Relaxed structures: Pm-3m Ca3SnO(100) on Fm-3m YN(100)

2 cells of Ca3SnO(100) on 4 of YN(100), with [001] along [001]; the film is strained by +1.6% and +1.6% in the plane and −0.8% along its normal. The learned potential PET-MAD placed the film on the substrate, for up to three pairs of terminations. DFT then relaxed up to 6 Å on each side of the interface, with the rest of the substrate held and the rest of the film rigid, and the same atoms of each slab alone.

The interface (30 Ca, 40 N, 10 O, 10 Sn and 40 Y atoms), relaxed in r2SCAN+rVV10:
130
Lattice="3.4554 3.4554 0 -6.9108 6.9108 0 0 0 61.44" pbc="T T F"
N -0.005 3.452 6.896
N 3.451 3.452 6.896
Y -1.728 5.181 6.859
Y 1.728 5.181 6.859
N -3.46 6.907 6.896
N -0.005 6.907 6.896
Y -5.183 8.636 6.859
Y -1.728 8.636 6.859
N 1.723 1.727 9.223
Y -3.452 3.456 9.24
Y 0.003 3.456 9.24
N -1.733 5.182 9.223
N 1.723 5.182 9.223
Y -6.907 6.911 9.24
Y -3.452 6.911 9.24
N -1.733 8.638 9.223
N 0 0 11.693
Y -1.728 1.728 11.693
Y 1.728 1.728 11.693
N -3.455 3.455 11.693
N 0 3.455 11.693
Y -5.183 5.183 11.693
Y -1.728 5.183 11.693
N -3.455 6.911 11.693
Y 0 0 14.136
N -1.728 1.728 14.136
N 1.728 1.728 14.136
Y -3.455 3.455 14.136
Y 0 3.455 14.136
N -5.183 5.183 14.136
N -1.728 5.183 14.136
Y -3.455 6.911 14.136
N 0 0 16.58
Y -1.728 1.728 16.58
Y 1.728 1.728 16.58
N -3.455 3.455 16.58
N 0 3.455 16.58
Y -5.183 5.183 16.58
Y -1.728 5.183 16.58
N -3.455 6.911 16.58
Y 0 0 19.023
N -1.728 1.728 19.023
N 1.728 1.728 19.023
Y -3.455 3.455 19.023
Y 0 3.455 19.023
N -5.183 5.183 19.023
N -1.728 5.183 19.023
Y -3.455 6.911 19.023
N 0 0 21.466
Y -1.728 1.728 21.466
Y 1.728 1.728 21.466
N -3.455 3.455 21.466
N 0 3.455 21.466
Y -5.183 5.183 21.466
Y -1.728 5.183 21.466
N -3.455 6.911 21.466
Y 0 0 23.91
N -1.728 1.728 23.91
N 1.728 1.728 23.91
Y -3.455 3.455 23.91
Y 0 3.455 23.91
N -5.183 5.183 23.91
N -1.728 5.183 23.91
Y -3.455 6.911 23.91
Y -1.735 1.735 26.314
Y -1.745 5.201 26.342
N 0.006 3.449 26.351
N -3.461 3.46 26.37
Y -5.173 5.174 26.391
N -6.9 6.9 26.405
N -3.47 6.925 26.36
Y -5.162 8.617 26.36
N -1.728 1.728 28.625
Y -0.056 0.056 28.725
Y -0.033 3.49 28.68
N -1.706 5.16 28.652
N 1.669 1.785 28.839
Y -3.393 3.393 28.765
N -5.157 5.156 28.841
Y -3.395 6.851 28.887
O -3.595 7.05 31.134
Ca -5.108 5.109 31.258
Ca -5.134 8.589 31.275
Sn -0.114 0.114 33.25
Ca -0.276 3.732 33.319
Ca -3.263 6.719 33.368
Sn -3.491 3.491 33.474
Ca 1.665 1.791 35.583
Ca -1.784 1.784 35.684
O -0.065 3.521 35.694
Ca -5.249 5.25 35.708
O -3.512 6.968 35.734
Ca -1.778 5.234 35.828
Sn -0.058 0.059 38.08
Sn -3.514 3.514 38.08
Ca -0.058 3.514 38.08
Ca -3.514 6.97 38.08
Ca -1.786 1.786 40.466
Ca 1.669 1.786 40.466
O -0.058 3.514 40.466
Ca -5.241 5.242 40.466
Ca -1.786 5.242 40.466
O -3.514 6.97 40.466
Sn -0.058 0.059 42.852
Sn -3.514 3.514 42.852
Ca -0.058 3.514 42.852
Ca -3.514 6.97 42.852
Ca -1.786 1.786 45.238
Ca 1.669 1.786 45.238
O -0.058 3.514 45.238
Ca -5.241 5.242 45.238
Ca -1.786 5.242 45.238
O -3.514 6.97 45.238
Sn -0.058 0.059 47.623
Sn -3.514 3.514 47.623
Ca -0.058 3.514 47.623
Ca -3.514 6.97 47.623
Ca 1.669 1.786 49.88
Ca -1.797 1.798 49.983
O -0.071 3.525 49.957
Ca -5.227 5.23 50.027
O -3.506 6.961 50.042
Ca -1.783 5.238 50.119
Sn 3.403 3.506 52.181
Ca 0.169 3.284 52.355
Ca -3.724 7.18 52.417
Sn -3.504 3.506 52.519
Ca -1.61 5.06 54.549
O -0.113 3.575 54.604
Ca 1.955 4.943 54.587

The strained slab of Pm-3m Ca3SnO(100) alone (30 Ca, 10 O and 10 Sn atoms), relaxed in r2SCAN+rVV10:
50
Lattice="3.4554 3.4554 0 -6.9108 6.9108 0 0 0 38.4" pbc="T T F"
Ca -4.954 4.964 7.484
O -3.583 7.022 7.458
Ca -5.065 8.517 7.559
Sn 3.37 3.538 9.558
Ca -0.262 3.719 9.643
Ca -3.275 6.734 9.689
Sn -3.49 3.491 9.858
Ca 1.671 1.786 11.931
Ca -1.782 1.784 12.029
O -0.054 3.51 12.028
Ca -5.243 5.245 12.058
O -3.519 6.976 12.083
Ca -1.78 5.237 12.164
Sn -0.057 0.059 14.428
Sn -3.512 3.514 14.428
Ca -0.057 3.514 14.428
Ca -3.512 6.97 14.428
Ca -1.784 1.787 16.814
Ca 1.671 1.787 16.814
O -0.057 3.514 16.814
Ca -5.24 5.242 16.814
Ca -1.784 5.242 16.814
O -3.512 6.97 16.814
Sn -0.057 0.059 19.199
Sn -3.512 3.514 19.199
Ca -0.057 3.514 19.199
Ca -3.512 6.97 19.199
Ca -1.784 1.787 21.585
Ca 1.671 1.787 21.585
O -0.057 3.514 21.585
Ca -5.24 5.242 21.585
Ca -1.784 5.242 21.585
O -3.512 6.97 21.585
Sn -0.057 0.059 23.971
Sn -3.512 3.514 23.971
Ca -0.057 3.514 23.971
Ca -3.512 6.97 23.971
Ca 1.671 1.787 26.227
Ca -1.796 1.799 26.331
O -0.069 3.526 26.305
Ca -5.226 5.23 26.375
O -3.504 6.961 26.389
Ca -1.781 5.239 26.467
Sn -0.051 0.051 28.528
Ca 0.171 3.284 28.703
Ca -3.722 7.181 28.765
Sn -3.502 3.506 28.866
Ca 1.956 4.943 30.934
Ca -1.609 5.061 30.897
O -0.112 3.575 30.951
